Relaxed surfaces of Pd3LiH4 (Pbam)

Miller indices refer to the conventional cell with roughly a = 7.8 Å, b = 5.8 Å, c = 3.0 Å. A slab's termination, or an adsorbate's site, needn't be the most stable one. Unless it was free, the lattice is the bulk crystal's, which may come from another functional.

A (110) slab (24 H, 6 Li and 18 Pd atoms), relaxed in PBEsol with the first 16 atoms held:
48
Lattice="2.9502 0 0 0 9.8249 0 0 0 27.9988" pbc="T T F"
H 1.475 4.285 11.783
H 0 6.551 11.891
H 1.475 9.051 11.887
Pd 1.475 7.382 12.733
Pd 0 0 12.819
Pd 0 4.912 12.819
Pd 1.475 2.443 12.905
H 0 3.274 13.747
H 1.475 0.774 13.751
H 1.475 5.54 13.855
H 0 8.412 14.063
Li 0 1.653 15.14
Li 0 6.566 15.14
Pd 1.475 8.936 15.124
Pd 1.475 4.195 15.156
H 0 4.719 16.216
H 1.475 0.759 7.363
H 0 3.268 7.388
H 1.475 5.678 7.416
Pd 0 1.572 8.116
Pd 1.475 4.008 8.19
Pd 0 6.476 8.188
Pd 1.475 8.949 8.251
H 1.475 7.325 8.927
H 0 9.733 8.961
H 1.475 2.315 9.057
H 0 4.996 9.357
Li 0 8.167 10.45
Pd 1.475 0.908 10.506
Li 0 3.235 10.498
Pd 1.475 5.591 10.501
H 0 1.396 11.531
H 0 0.027 16.511
H 1.475 7.449 16.527
H 1.475 2.47 16.587
Pd 1.475 0.846 17.39
Pd 0 3.304 17.444
Pd 0 8.23 17.44
Pd 1.475 5.749 17.511
H 1.475 4.081 18.395
H 1.475 9.063 18.375
H 0 6.783 18.706
Pd 1.475 2.542 19.642
Pd 1.475 7.494 19.738
Li 0 0.187 19.845
Li 0 4.918 19.833
H 0 2.327 20.572
H 0 7.784 20.719

A (201) slab (40 H, 10 Li and 30 Pd atoms), relaxed in PBEsol with the first 24 atoms held:
80
Lattice="5.6997 0 0 0 9.9426 0 0 0 26.0462" pbc="T T F"
H 1.208 0.803 11.783
H 0.195 3.258 11.76
H 1.642 5.775 11.783
H 2.655 8.229 11.76
H 4.492 0.948 11.889
H 3.044 3.464 11.912
H 4.058 5.919 11.889
H 5.505 8.435 11.912
Pd 0 0 13.023
Li 2.85 0 13.023
Pd 4.212 2.437 12.987
Li 0 4.971 13.023
Pd 2.85 4.971 13.023
Pd 4.337 7.408 12.987
Pd 1.362 2.534 13.059
Pd 1.487 7.506 13.059
H 0.195 1.507 14.134
H 2.655 6.479 14.134
H 1.642 4.024 14.157
H 1.208 8.995 14.157
H 3.044 1.713 14.286
H 4.058 4.168 14.264
H 5.505 6.685 14.286
H 4.492 9.139 14.264
H 4.655 4.58 7.303
H 3.895 9.551 7.303
H 5.695 1.842 7.494
H 2.855 6.813 7.494
Li 2.897 3.52 7.886
Li 5.653 8.491 7.886
Pd 5.682 3.512 8.283
Pd 2.868 8.483 8.283
Pd 4.284 0.984 8.363
Pd 1.44 1.073 8.425
Pd 1.41 6.044 8.425
Pd 4.266 5.956 8.363
H 2.811 0.171 9.18
H 1.309 2.737 9.238
H 0.039 5.142 9.18
H 1.541 7.708 9.238
H 4.452 2.506 9.395
H 4.097 7.478 9.395
H 0.027 0.104 9.677
H 2.822 5.076 9.677
Li 2.825 1.769 10.613
Pd 1.431 4.212 10.646
Li 0.025 6.74 10.613
Pd 1.419 9.184 10.646
Pd 5.668 1.732 10.69
Pd 4.247 4.171 10.66
Pd 2.882 6.703 10.69
Pd 4.303 9.143 10.66
Pd 1.397 0.8 15.386
Pd 4.281 0.759 15.4
Pd 2.818 3.239 15.356
Li 5.675 3.203 15.433
Pd 4.269 5.73 15.4
Pd 1.453 5.771 15.386
Pd 0.032 8.211 15.356
Li 2.875 8.174 15.433
H 2.877 4.867 16.37
H 5.672 9.838 16.37
H 1.602 2.465 16.651
H 1.247 7.436 16.651
H 4.159 2.234 16.808
H 4.391 7.205 16.808
H 5.66 4.801 16.866
H 2.889 9.772 16.866
Pd 4.29 3.899 17.621
Pd 4.259 8.87 17.621
Pd 1.434 3.987 17.683
Pd 1.416 8.958 17.683
Pd 2.832 1.46 17.763
Pd 0.018 6.431 17.763
Li 0.047 1.452 18.16
Li 2.803 6.423 18.16
H 2.845 3.129 18.552
H 0.005 8.101 18.552
H 1.805 0.391 18.743
H 1.045 5.363 18.743
